Relaxed structures from a DFT study of a regular In-O bond near the interface of amorphous Al2O3 on amorphous InGaZnO4

They can include metastable forms and reference structures, such as a clean host or a free molecule. Learned potentials proposed many of the starting structures, and made any amorphous part.

A reaction's end (Al52Ga20H2In20O159Zn20), relaxed in r2SCAN:
273
Lattice="11 0 0 0 11 0 0 0 25.6374" pbc="T T T"
O 7.586 9.484 0.226
O 0.291 9.922 0.246
Ga 8.304 3.757 0.319
In 2.578 3.952 0.495
Zn 6.952 0.254 0.68
Zn 3.564 0.541 0.685
O 5.718 7.187 0.661
Ga 5.701 5.301 1.085
O 8.977 5.333 1.097
In 3.588 7.513 1.08
O 1.401 7.722 1.135
In 9.423 9.092 1.06
O 5.861 3.229 1.179
In 10.959 6.147 1.175
O 3.846 5.388 1.315
O 3.095 2.207 1.636
O 9.088 2.666 1.612
Zn 10.991 2.896 1.646
O 3.359 9.804 1.584
O 0.415 0.975 1.748
Zn 1.482 9.645 1.845
O 0.938 4.472 2.181
O 5.828 0.284 2.342
O 9.655 7.542 2.539
O 8.808 10.598 2.473
Ga 5.811 2.114 2.576
O 6.403 5.552 2.872
Zn 8.456 5.813 2.958
Ga 10.381 0.303 3.099
O 4.312 7.692 3.091
Ga 2.853 2.026 3.432
Zn 8.86 2.872 3.517
O 0.411 9.726 3.494
In 4.292 9.875 3.478
O 1.064 6.713 3.704
O 7.172 2.076 3.823
O 4.604 2.679 3.89
Zn 4.997 4.692 3.986
Ga 1.347 4.868 3.972
Ga 10.746 7.978 3.976
O 2.917 0.353 4.128
In 7.396 10.916 4.143
O 9.352 4.55 4.261
Zn 2.884 7.119 4.275
In 6.049 7.322 4.298
O 1.637 2.999 4.358
O 10.107 1.461 4.499
O 6.04 9.387 4.458
O 3.211 5.185 4.568
O 7.943 6.907 5.01
Zn 1.622 10.193 5.023
O 2.978 8.838 5.123
Ga 5.712 2.41 5.51
O 6.176 4.216 5.536
O 8.777 10.055 5.497
Zn 0.114 2.942 5.655
O 10.679 8.122 5.774
O 6.594 0.885 5.946
O 0.845 4.891 5.889
In 8.268 4.997 5.961
O 5.071 6.815 6.127
In 2.789 4.038 6.38
In 9.771 0.529 6.519
O 4.127 2.314 6.579
In 8.691 8.244 6.634
Zn 0.29 6.516 6.729
O 0.84 10.747 6.714
In 3.896 8.291 6.932
O 9.711 2.605 7.034
Zn 2.717 0.92 7.103
O 1.479 2.516 7.166
O 4.144 10.396 7.309
Zn 5.644 5.388 7.386
O 9.407 6.285 7.372
O 1.775 7.65 7.574
In 6.338 10.822 7.679
O 7.423 4.446 7.801
O 7.015 8.808 7.81
Ga 0.813 9.251 7.832
O 3.994 4.498 8.028
O 8.417 0.382 8.175
In 8.081 2.57 8.498
Ga 4.393 2.7 8.546
O 10.105 8.961 8.504
O 6.06 1.871 8.619
In 0.253 3.027 8.798
Zn 8.537 5.548 9.019
O 3.289 1.167 9.117
O 4.187 8.321 9.05
Ga 3.844 10.22 9.209
O 5.939 6.106 9.286
O 1.931 9.746 9.295
Zn 2.266 7.561 9.544
O 10.88 1.114 9.575
O 9.478 3.873 9.611
In 6.291 8.15 9.67
O 5.651 10.406 9.848
O 1.716 3.854 10
In 9.273 10.915 10.048
Zn 1.577 0.465 10.108
Ga 10.056 7.875 10.067
O 8.346 7.104 10.231
O 0.514 6.827 10.284
O 4.558 3.39 10.38
Ga 4.714 5.26 10.355
O 8.055 1.651 10.515
Zn 6.114 1.31 10.553
O 3.209 6.375 10.753
Ga 2.891 2.955 11.177
O 10.102 9.359 11.194
In 9.227 2.95 11.637
In 1.239 5.298 11.582
O 2.156 1.357 11.683
O 3.321 9.332 11.795
O 5.444 5.926 12.025
Zn 7.551 6.287 11.965
Ga 4.194 7.492 11.966
O 5.845 8.492 11.966
O 5.218 1.207 12.24
O 0.005 3.649 12.258
Zn 4.93 10.325 12.273
O 8.135 10.541 12.255
O 8.125 4.54 12.407
H 8.804 0.259 12.498
O 2.858 4.188 12.524
O 10.07 1.126 12.766
H 7.396 10.63 12.911
Ga 0.92 1.264 13.027
Ga 9.723 9.017 13.002
O 8.286 7.759 13.189
Ga 2.233 9.108 13.302
Zn 4.343 4.897 13.431
O 0.5 8.288 13.409
O 3.235 7.339 13.497
O 0.599 5.599 13.62
Ga 5.894 2.037 13.701
O 7.748 2.154 13.809
Ga 6.657 8.41 13.753
O 1.505 10.754 13.903
O 5.862 3.841 14.014
Al 0.073 3.985 14.055
Al 7.746 4.035 14.058
O 6.263 10.194 14.061
O 0.97 2.485 14.352
Al 0.634 6.984 14.613
O 9.524 9.978 14.569
O 9.443 3.767 14.837
In 9.324 1.123 14.858
O 7.472 5.569 15.032
O 3.099 9.234 15.082
O 5.735 7.607 15.214
O 4.124 5.702 15.343
Al 3.625 7.511 15.315
O 5.298 1.447 15.389
O 10.202 7.223 15.594
Al 1.937 10.44 15.641
O 1.959 6.778 15.726
Al 6.186 10.937 15.676
O 3.071 3.409 15.835
Al 5.829 5.692 15.819
Al 8.638 6.496 16.047
Al 9.845 8.973 15.988
Al 1.42 2.522 16.093
O 0.664 4.267 16.074
Al 2.445 5.06 16.081
O 7.825 0.311 16.238
O 2.249 0.994 16.317
O 8.197 8.264 16.336
Al 4.592 2.767 16.427
O 0.463 9.665 16.383
O 10.547 1.88 16.51
Al 9.841 3.595 16.674
O 5.749 4.107 16.779
O 5.528 9.75 16.787
Al 6.528 8.232 16.926
O 8.083 2.805 17.24
O 8.935 5.148 17.189
O 3.955 7.666 17.286
O 6.667 6.404 17.353
Al 7.291 4.319 17.62
O 2.731 10.163 17.711
Al 7.896 1.153 17.793
Al 4.192 9.309 17.85
O 4.293 1.943 17.944
O 2.519 5.219 17.854
O 1.547 2.592 18.068
Al 0.98 9.587 18.097
Al 2.632 1.05 18.157
Al 2.738 6.881 18.341
O 10.324 3.526 18.507
Al 10.887 1.799 18.645
O 1.38 7.95 18.572
O 10.207 9.105 18.616
O 6.478 0.535 18.653
Al 1.163 4.313 18.657
O 6.755 8.511 18.709
O 0.875 0.22 18.838
O 9.321 0.824 18.774
O 0.126 5.755 18.911
Al 7.211 6.795 19.142
Al 9.464 5.053 19.226
O 7.475 4.743 19.329
O 8.947 6.838 19.335
Al 10.701 7.448 19.293
Al 5.114 1.516 19.485
O 4.558 9.345 19.637
Al 9.482 10.315 19.68
Al 6.384 9.972 19.798
O 3.336 0.89 19.903
O 3.468 6.743 19.951
O 5.958 6.393 20.343
O 1.89 4.25 20.355
O 0.451 1.932 20.455
O 5.997 2.804 20.46
O 7.991 10.185 20.524
Al 0.977 0.216 20.729
Al 4.852 7.766 20.746
Al 6.163 4.629 20.787
O 5.569 0.354 20.889
O 2.062 9.764 20.858
O 9.776 4.713 20.956
O 0.108 7.483 21.024
Al 3.757 10.469 20.959
Al 2.96 5.482 21.068
O 10.442 10.4 21.11
Al 1.309 3.006 21.488
O 6.209 8.776 21.465
O 4.391 4.58 21.638
Al 6.605 1.659 21.826
Al 0.066 5.787 21.826
Al 1.665 8.182 21.784
O 3.623 8.258 22.011
Al 7.595 9.617 22.149
O 1.838 6.29 22.166
O 8.272 2.344 22.258
O 7.195 4.862 22.304
Al 8.876 4.197 22.399
O 1.011 0.488 22.546
O 2.707 2.466 22.507
O 0.453 3.988 22.648
O 3.873 10.935 22.771
Al 4.156 3.38 22.922
Al 10.616 10.256 22.889
O 6.991 0.105 23.017
O 9.067 9.084 23.003
O 5.621 2.405 23.133
O 9.796 5.943 23.106
Al 2.482 0.867 23.319
O 0.775 8.871 23.287
O 5.033 6.443 23.604
Al 4.155 7.914 23.638
Al 6.587 5.763 23.714
Al 9.288 7.468 23.773
Al 5.355 10.832 23.751
Al 8.714 1.729 23.88
O 10.008 0.54 24.201
O 9.321 3.546 24.21
O 7.588 7.168 24.199
Al 0.105 3.949 24.34
O 5.37 9.126 24.258
O 4.071 3.487 24.689
O 2.838 8.049 24.768
O 2.158 0.546 24.979
Al 5.723 2.652 25.026
Al 1.056 8.401 25.021
O 6.702 4.609 25.099
O 5.205 0.818 25.234
O 7.511 1.956 25.187
O 1.003 5.163 25.22
O 10.276 7.672 25.238
Al 6.57 8.225 25.209
O 0.594 2.589 25.351
Al 0.453 0.755 25.515

A reaction's end (Al52Ga20H2In20O159Zn20), relaxed in r2SCAN:
273
Lattice="11 0 0 0 11 0 0 0 25.6374" pbc="T T T"
O 7.585 9.485 0.229
O 0.291 9.926 0.249
Ga 8.301 3.758 0.321
In 2.576 3.953 0.494
Zn 6.952 0.256 0.682
Zn 3.565 0.543 0.688
O 5.715 7.187 0.659
Ga 5.699 5.302 1.083
O 8.975 5.334 1.097
In 3.586 7.514 1.082
O 1.401 7.726 1.136
In 9.424 9.097 1.061
O 5.862 3.232 1.177
In 10.957 6.151 1.176
O 3.845 5.388 1.314
O 3.095 2.211 1.635
O 9.085 2.666 1.612
Zn 10.987 2.9 1.649
O 3.359 9.805 1.583
O 0.414 0.98 1.752
Zn 1.483 9.648 1.847
O 0.936 4.474 2.18
O 5.825 0.285 2.34
O 9.657 7.544 2.535
O 8.807 10.601 2.475
Ga 5.806 2.115 2.574
O 6.4 5.553 2.869
Zn 8.454 5.817 2.958
Ga 10.38 0.306 3.102
O 4.308 7.693 3.091
Ga 2.85 2.028 3.43
Zn 8.856 2.871 3.516
O 0.411 9.729 3.494
In 4.289 9.877 3.478
O 1.066 6.715 3.702
O 7.167 2.077 3.821
O 4.601 2.681 3.887
Zn 4.992 4.694 3.982
Ga 1.342 4.87 3.971
Ga 10.747 7.979 3.973
O 2.911 0.354 4.122
In 7.395 10.917 4.143
O 9.351 4.548 4.257
Zn 2.883 7.122 4.283
In 6.048 7.326 4.293
O 1.633 3 4.356
O 10.099 1.46 4.505
O 6.037 9.391 4.457
O 3.207 5.188 4.566
O 7.945 6.913 4.995
Zn 1.62 10.196 5.024
O 2.982 8.844 5.125
Ga 5.713 2.41 5.505
O 6.173 4.218 5.529
O 8.772 10.051 5.5
Zn 0.107 2.935 5.653
O 10.685 8.124 5.769
O 6.601 0.888 5.946
O 0.838 4.887 5.886
In 8.257 5.005 5.949
O 5.074 6.82 6.124
In 2.781 4.037 6.372
In 9.763 0.514 6.531
O 4.12 2.315 6.563
In 8.697 8.245 6.639
Zn 0.289 6.515 6.726
O 0.837 10.748 6.717
In 3.909 8.302 6.934
O 9.718 2.583 7.047
Zn 2.716 0.917 7.106
O 1.476 2.508 7.162
O 4.143 10.406 7.314
Zn 5.643 5.398 7.386
O 9.399 6.284 7.351
O 1.791 7.643 7.561
In 6.338 10.826 7.682
O 7.418 4.451 7.793
O 7.01 8.809 7.808
Ga 0.82 9.238 7.82
O 3.992 4.504 8.015
O 8.416 0.377 8.203
In 8.079 2.576 8.49
Ga 4.391 2.705 8.519
O 10.111 8.926 8.468
O 6.056 1.877 8.586
In 0.258 3.006 8.798
Zn 8.515 5.583 9.002
O 3.279 1.186 9.123
O 4.193 8.329 9.054
Ga 3.842 10.232 9.218
O 5.962 6.118 9.288
O 1.935 9.751 9.281
Zn 2.286 7.534 9.526
O 9.495 3.917 9.569
O 10.828 1.142 9.683
In 6.302 8.172 9.681
O 5.648 10.431 9.847
O 1.731 3.827 9.993
Zn 1.533 0.437 10.116
Ga 10.107 7.862 10.051
In 9.213 10.892 10.095
O 0.54 6.767 10.235
O 8.374 7.127 10.235
O 4.596 3.389 10.359
Ga 4.747 5.262 10.363
Zn 6.079 1.373 10.534
O 8.018 1.735 10.523
O 3.232 6.366 10.752
Ga 2.929 2.933 11.142
O 10.308 9.333 11.155
In 9.219 3.052 11.555
In 1.271 5.276 11.571
O 2.197 1.334 11.667
O 3.341 9.337 11.813
O 5.458 5.921 12.032
Zn 7.549 6.324 11.97
Ga 4.208 7.496 11.968
O 5.862 8.484 11.95
O 8.342 10.416 12.027
O 5.226 1.216 12.238
O 0.001 3.635 12.255
Zn 4.963 10.325 12.297
O 8.137 4.581 12.42
H 9.607 0.433 12.528
O 2.885 4.153 12.506
H 7.639 10.883 12.498
O 10.16 1.192 12.831
Ga 9.694 9.043 12.919
Ga 1.066 1.272 13.075
O 8.301 7.763 13.198
Ga 2.24 9.092 13.309
Zn 4.355 4.885 13.431
O 0.505 8.302 13.432
O 3.246 7.325 13.495
O 0.625 5.588 13.607
Ga 5.913 2.025 13.704
Ga 6.686 8.463 13.743
O 7.771 2.142 13.8
O 1.538 10.748 13.933
O 5.882 3.83 14.007
Al 0.069 3.988 14.047
Al 7.755 4.037 14.056
O 6.239 10.216 14.058
O 0.991 2.507 14.359
O 9.532 10.014 14.515
Al 0.643 6.977 14.6
O 9.45 3.759 14.838
In 9.278 1.129 14.926
O 7.482 5.564 15.037
O 3.109 9.219 15.091
O 5.755 7.618 15.208
O 4.139 5.699 15.341
Al 3.638 7.503 15.312
O 5.302 1.459 15.397
O 10.203 7.208 15.573
O 1.965 6.771 15.72
Al 1.958 10.42 15.68
Al 6.165 10.935 15.673
O 3.076 3.413 15.843
Al 5.844 5.709 15.819
Al 9.856 8.97 15.904
Al 1.427 2.529 16.107
O 0.663 4.268 16.085
Al 2.451 5.064 16.086
Al 8.639 6.502 16.053
O 7.804 0.295 16.261
O 2.25 0.997 16.321
O 8.215 8.284 16.318
Al 4.599 2.777 16.436
O 0.447 9.663 16.385
O 10.553 1.883 16.513
Al 9.859 3.607 16.677
O 5.756 4.119 16.784
O 5.521 9.753 16.795
Al 6.547 8.251 16.918
O 8.087 2.795 17.232
O 8.943 5.147 17.19
O 6.694 6.422 17.345
O 3.958 7.654 17.29
Al 7.303 4.313 17.617
O 2.718 10.15 17.69
Al 7.886 1.151 17.81
Al 4.185 9.299 17.849
O 4.291 1.948 17.95
O 2.52 5.217 17.859
O 1.548 2.594 18.073
Al 0.957 9.58 18.105
Al 2.629 1.05 18.16
Al 2.739 6.878 18.346
O 10.324 3.525 18.513
O 1.381 7.946 18.573
O 6.471 0.536 18.666
Al 10.887 1.799 18.654
Al 1.165 4.314 18.665
O 6.768 8.522 18.706
O 10.219 9.107 18.665
O 0.88 0.222 18.839
O 9.321 0.825 18.78
O 0.128 5.753 18.924
Al 7.216 6.805 19.138
Al 9.465 5.052 19.235
O 7.479 4.736 19.327
O 8.949 6.835 19.342
Al 10.703 7.447 19.308
Al 5.108 1.514 19.492
O 4.555 9.341 19.635
Al 9.477 10.32 19.697
Al 6.381 9.972 19.802
O 3.334 0.879 19.902
O 3.467 6.742 19.957
O 5.959 6.393 20.332
O 1.893 4.249 20.361
O 0.454 1.933 20.459
O 5.996 2.802 20.463
O 7.984 10.197 20.535
Al 0.977 0.216 20.735
Al 4.852 7.763 20.746
Al 6.166 4.628 20.782
O 5.56 0.351 20.898
O 2.055 9.762 20.861
O 9.777 4.709 20.964
O 0.108 7.478 21.038
Al 3.753 10.459 20.966
Al 2.962 5.482 21.074
O 10.436 10.417 21.125
Al 1.312 3.005 21.494
O 6.211 8.772 21.463
O 4.394 4.581 21.638
Al 6.603 1.656 21.828
Al 0.069 5.783 21.836
Al 1.664 8.182 21.791
O 3.625 8.268 22.01
O 1.844 6.291 22.175
Al 7.593 9.617 22.155
O 8.27 2.343 22.26
O 7.194 4.864 22.301
Al 8.871 4.195 22.402
O 2.712 2.466 22.507
O 1.014 0.493 22.552
O 0.46 3.99 22.653
O 3.87 10.933 22.777
Al 4.16 3.382 22.922
Al 10.616 10.261 22.899
O 6.989 0.104 23.022
O 9.066 9.085 23.008
O 5.621 2.405 23.135
O 9.798 5.94 23.114
Al 2.484 0.87 23.325
O 0.776 8.876 23.291
O 5.033 6.446 23.596
Al 4.155 7.918 23.638
Al 6.586 5.766 23.712
Al 9.289 7.468 23.776
Al 5.354 10.834 23.755
Al 8.713 1.73 23.883
O 10.007 0.543 24.207
O 9.319 3.546 24.211
O 7.588 7.169 24.199
Al 0.102 3.954 24.343
O 5.372 9.127 24.259
O 4.071 3.49 24.689
O 2.839 8.051 24.769
O 2.158 0.551 24.984
Al 5.722 2.654 25.026
Al 1.056 8.404 25.024
O 6.701 4.611 25.096
O 5.204 0.82 25.236
O 7.51 1.957 25.188
O 1.002 5.168 25.221
O 10.276 7.675 25.24
Al 6.571 8.226 25.211
O 0.593 2.594 25.354
Al 0.454 0.76 25.52

A reaction's end (Al52Ga20H2In20O159Zn20), relaxed in HSE06:
273
Lattice="11 0 0 0 11 0 0 0 25.6374" pbc="T T T"
O 7.585 9.466 0.222
O 0.269 9.911 0.234
Ga 8.307 3.755 0.306
In 2.591 3.955 0.488
O 5.705 7.194 0.635
Zn 6.916 0.229 0.651
Zn 3.552 0.546 0.669
Ga 5.695 5.313 1.071
O 8.991 5.327 1.075
In 10.963 6.135 1.148
In 3.586 7.521 1.061
O 1.398 7.711 1.111
In 9.414 9.074 1.054
O 5.853 3.226 1.173
O 3.843 5.401 1.284
O 3.071 2.214 1.629
O 9.085 2.685 1.614
Zn 10.994 2.888 1.619
O 3.35 9.802 1.572
O 0.396 0.96 1.729
Zn 1.473 9.642 1.82
O 0.929 4.472 2.179
O 5.812 0.285 2.313
O 9.669 7.528 2.519
O 8.817 10.559 2.491
Ga 5.823 2.104 2.564
O 6.393 5.57 2.858
Zn 8.453 5.796 2.929
Ga 10.382 0.289 3.09
O 4.315 7.699 3.068
Ga 2.863 2.02 3.426
Zn 8.858 2.853 3.523
O 0.421 9.718 3.483
In 4.291 9.876 3.45
O 1.085 6.71 3.699
O 7.175 2.038 3.813
O 4.616 2.664 3.878
Ga 10.763 7.967 3.948
Zn 5.014 4.675 3.984
Ga 1.369 4.866 3.961
O 2.921 0.343 4.104
In 7.403 10.904 4.144
O 9.302 4.547 4.262
Zn 2.903 7.113 4.261
In 6.037 7.336 4.292
O 1.657 2.998 4.356
O 6.041 9.392 4.406
O 10.122 1.45 4.491
O 3.226 5.175 4.564
O 7.911 6.922 5.02
Zn 1.632 10.178 5.013
O 2.995 8.831 5.116
Ga 5.71 2.395 5.507
O 6.182 4.197 5.529
O 8.766 10.065 5.517
Zn 0.13 2.946 5.663
O 10.657 8.11 5.739
O 6.593 0.877 5.946
O 0.863 4.893 5.872
In 8.24 5.023 5.948
O 5.072 6.832 6.122
In 2.797 4.025 6.366
In 9.784 0.523 6.511
O 4.137 2.309 6.577
In 8.693 8.241 6.614
Zn 0.293 6.525 6.705
O 0.846 10.737 6.708
In 3.891 8.296 6.923
O 9.738 2.576 7.046
Zn 2.736 0.93 7.112
O 1.493 2.528 7.175
O 4.167 10.392 7.293
Zn 5.636 5.395 7.395
O 9.406 6.294 7.351
O 1.773 7.67 7.574
In 6.371 10.82 7.676
O 7.437 4.445 7.788
O 7.05 8.814 7.817
Ga 0.832 9.272 7.86
O 3.996 4.483 7.998
O 8.44 0.391 8.174
In 8.098 2.57 8.494
O 10.131 8.973 8.527
O 6.084 1.881 8.638
Ga 4.415 2.706 8.553
In 0.264 3.005 8.806
Zn 8.568 5.54 9.001
O 4.201 8.326 9.026
O 3.319 1.165 9.115
Ga 3.876 10.224 9.178
O 5.931 6.111 9.296
O 1.968 9.757 9.303
Zn 2.275 7.562 9.543
O 10.929 1.098 9.581
O 9.486 3.85 9.605
In 6.29 8.146 9.65
O 5.68 10.392 9.809
O 1.688 3.868 10.013
In 9.32 10.917 10.023
Zn 1.629 0.468 10.14
Ga 10.057 7.88 10.081
O 8.36 7.087 10.228
O 0.52 6.843 10.311
O 4.533 3.42 10.373
Ga 4.722 5.279 10.39
O 8.105 1.631 10.518
Zn 6.167 1.256 10.559
O 3.228 6.407 10.763
Ga 2.878 2.99 11.181
O 10.068 9.363 11.207
In 9.231 2.951 11.65
In 1.225 5.311 11.596
O 2.159 1.392 11.709
O 3.319 9.347 11.848
O 5.45 5.941 12.044
Zn 7.565 6.284 11.971
Ga 4.193 7.512 11.988
O 5.837 8.502 11.975
O 5.266 1.205 12.247
O 10.988 3.678 12.268
Zn 4.915 10.335 12.349
O 8.135 10.557 12.3
O 8.12 4.526 12.418
H 8.793 0.279 12.516
O 2.858 4.23 12.512
O 10.084 1.151 12.809
Ga 9.706 9.028 13.021
H 7.408 10.637 12.96
Ga 0.933 1.275 13.063
O 8.274 7.771 13.196
Ga 2.224 9.106 13.338
Zn 4.344 4.911 13.447
O 0.489 8.297 13.436
O 3.24 7.343 13.52
O 0.598 5.61 13.634
Ga 5.905 2.046 13.717
O 7.754 2.164 13.845
Ga 6.645 8.41 13.761
O 1.511 10.762 13.931
O 5.864 3.846 14.027
Al 0.069 3.998 14.061
Al 7.751 4.038 14.075
O 6.25 10.19 14.086
O 0.994 2.521 14.36
Al 0.626 6.987 14.633
O 9.522 9.982 14.592
In 9.318 1.121 14.878
O 9.449 3.791 14.851
O 7.472 5.568 15.049
O 3.086 9.229 15.106
O 5.739 7.604 15.227
Al 3.616 7.507 15.333
O 5.294 1.45 15.397
O 4.123 5.704 15.363
O 10.191 7.221 15.608
O 1.954 6.773 15.741
Al 1.933 10.439 15.67
Al 6.179 10.942 15.696
Al 5.829 5.687 15.83
O 3.072 3.414 15.857
Al 9.842 8.967 15.999
Al 1.417 2.532 16.106
O 0.666 4.272 16.105
Al 2.442 5.061 16.102
Al 8.627 6.498 16.071
O 7.816 0.322 16.249
O 2.239 1 16.331
Al 4.591 2.768 16.441
O 8.195 8.264 16.356
O 0.457 9.659 16.398
O 10.542 1.888 16.501
Al 9.845 3.6 16.681
O 5.751 4.104 16.791
O 5.525 9.748 16.798
Al 6.521 8.227 16.933
O 8.935 5.149 17.205
O 8.086 2.81 17.253
O 3.948 7.666 17.296
O 6.672 6.399 17.358
Al 7.293 4.322 17.626
O 2.723 10.163 17.71
Al 7.894 1.16 17.802
O 2.514 5.223 17.871
Al 4.184 9.309 17.852
O 4.289 1.939 17.951
O 1.542 2.591 18.078
Al 0.974 9.584 18.109
Al 2.627 1.052 18.164
Al 2.732 6.883 18.349
O 10.326 3.527 18.514
O 1.376 7.95 18.587
O 10.207 9.103 18.626
O 6.477 0.538 18.659
Al 10.888 1.802 18.653
Al 1.153 4.315 18.656
O 6.734 8.498 18.715
O 0.871 0.219 18.844
O 9.324 0.825 18.772
O 0.12 5.756 18.922
Al 7.206 6.789 19.148
Al 9.459 5.057 19.227
O 7.466 4.747 19.334
O 8.941 6.837 19.337
Al 10.694 7.448 19.301
Al 5.11 1.51 19.489
O 4.549 9.349 19.636
Al 9.483 10.319 19.677
Al 6.377 9.97 19.799
O 3.336 0.883 19.902
O 3.472 6.742 19.953
O 1.886 4.253 20.355
O 5.956 6.392 20.353
O 0.454 1.93 20.457
O 5.987 2.806 20.461
O 7.989 10.18 20.511
Al 0.97 0.214 20.732
Al 4.852 7.769 20.742
Al 6.157 4.628 20.792
O 5.567 0.356 20.891
O 2.051 9.763 20.859
O 9.768 4.712 20.955
O 0.099 7.481 21.029
Al 3.746 10.46 20.955
Al 2.957 5.483 21.066
O 10.433 10.405 21.11
Al 1.309 3.009 21.483
O 6.204 8.788 21.455
O 4.382 4.577 21.643
Al 6.602 1.665 21.819
Al 0.061 5.782 21.819
Al 1.657 8.18 21.78
O 3.619 8.266 22.001
Al 7.593 9.623 22.137
O 1.833 6.294 22.156
O 8.263 2.35 22.252
O 7.187 4.859 22.308
Al 8.87 4.203 22.399
O 1.001 0.483 22.544
O 2.697 2.463 22.509
O 0.45 3.99 22.639
O 3.862 10.938 22.76
Al 4.152 3.369 22.917
Al 10.607 10.252 22.885
O 6.996 0.111 23.006
O 9.058 9.08 22.992
O 5.612 2.393 23.129
O 9.791 5.939 23.097
Al 2.47 0.861 23.312
O 0.765 8.868 23.28
O 5.04 6.466 23.592
Al 4.154 7.931 23.627
Al 6.582 5.767 23.712
Al 5.353 10.847 23.723
Al 9.287 7.466 23.76
Al 8.702 1.728 23.867
O 9.992 0.534 24.186
O 9.317 3.544 24.199
O 7.589 7.168 24.186
O 5.373 9.142 24.239
Al 0.103 3.93 24.328
O 4.071 3.484 24.681
O 2.837 8.058 24.758
O 2.143 0.534 24.968
Al 5.721 2.651 25.022
Al 1.048 8.4 25.009
O 6.698 4.619 25.103
O 5.198 0.817 25.215
O 7.507 1.962 25.177
O 1.008 5.127 25.219
O 10.273 7.665 25.225
Al 6.564 8.224 25.184
O 0.572 2.567 25.332
Al 0.437 0.742 25.498
